Crystal record: K2Sn2Se5S (P1)

K2Sn2Se5S was built from KSnS3 (P-1; itself a constructed crystal) by replacing 83.3% of the S by Se in an ordered pattern.

Method
Our DFT code relaxed the cell in r2SCAN, with our DFT code's soft PAW datasets, plane waves to 500 eV, Gaussian smearing of 0.02 eV. That geometry also served for the hybrid HSE06 (VASP). A copy was also relaxed with PBEsol (our DFT code).

Computing times, on virtual CPUs of a shared Intel Xeon server
Method | k-points | One run
r2SCAN (our DFT code) | 5×5×4 | 5.4 min on 2 CPUs
PBEsol (our DFT code) | 5×5×4 | 3.1 min on 1 CPU
r2SCAN+D3(BJ) (our DFT code) | 5×5×4 | 2.1 min on 1 CPU
DD-r2SCANH (VASP) | 3×3×2 | not given
HSE06 (VASP) | 3×3×2 | not given
One run is the wall time to compute the 10-atom cell from scratch, at fixed geometry with those k-points, plus any analysis of its bands, orbitals and charges, which differs between methods. One run of DD-r2SCANH (VASP) leaves out the run for its permittivity.

The formation energy's elemental references include the S8 molecule.

Structure
data_K2Sn2Se5S
_symmetry_space_group_name_H-M 'P1'
_symmetry_Int_Tables_number 1
_cell_length_a 6.963
_cell_length_b 7.029
_cell_length_c 8.025
_cell_angle_alpha 99.73
_cell_angle_beta 115.21
_cell_angle_gamma 108.43
loop_
_atom_site_label
_atom_site_fract_x
_atom_site_fract_y
_atom_site_fract_z
S1 0.1837 0.6046 0.6241
Se1 0.8091 0.3835 0.3783
Se2 0.2528 0.7115 0.238
Se3 0.7512 0.2917 0.7594
Se4 0.3196 0.1979 0.9356
Se5 0.6821 0.8027 0.0615
K1 0.2309 0.2045 0.3484
K2 0.764 0.7996 0.6581
Sn1 0.2225 0.5153 0.9205
Sn2 0.7842 0.4885 0.0762

Properties
Method | Band gap (eV) | Formation energy (eV/atom) | Volume per atom (Å³) | Mean static permittivity
r2SCAN | 1.34 | −0.761 | 31.53 | 11.3
HSE06 | 1.93 | n/a | n/a | n/a
PBEsol | 0.91 | −0.631 | 30.44 | n/a

In r2SCAN the gap is indirect; the valence edge is mainly Se p and S p; the conduction edge is mainly Se p and Sn s. The hybrid HSE06 in our DFT code has no result, as it relaxes the crystal to another structure.

Stability
At 0 K, r2SCAN finds no imaginary vibration at the zone centre. Its r2SCAN energy of mixing from KSnS3 and KSnSe3 in the P-1 structure is +9 meV/atom.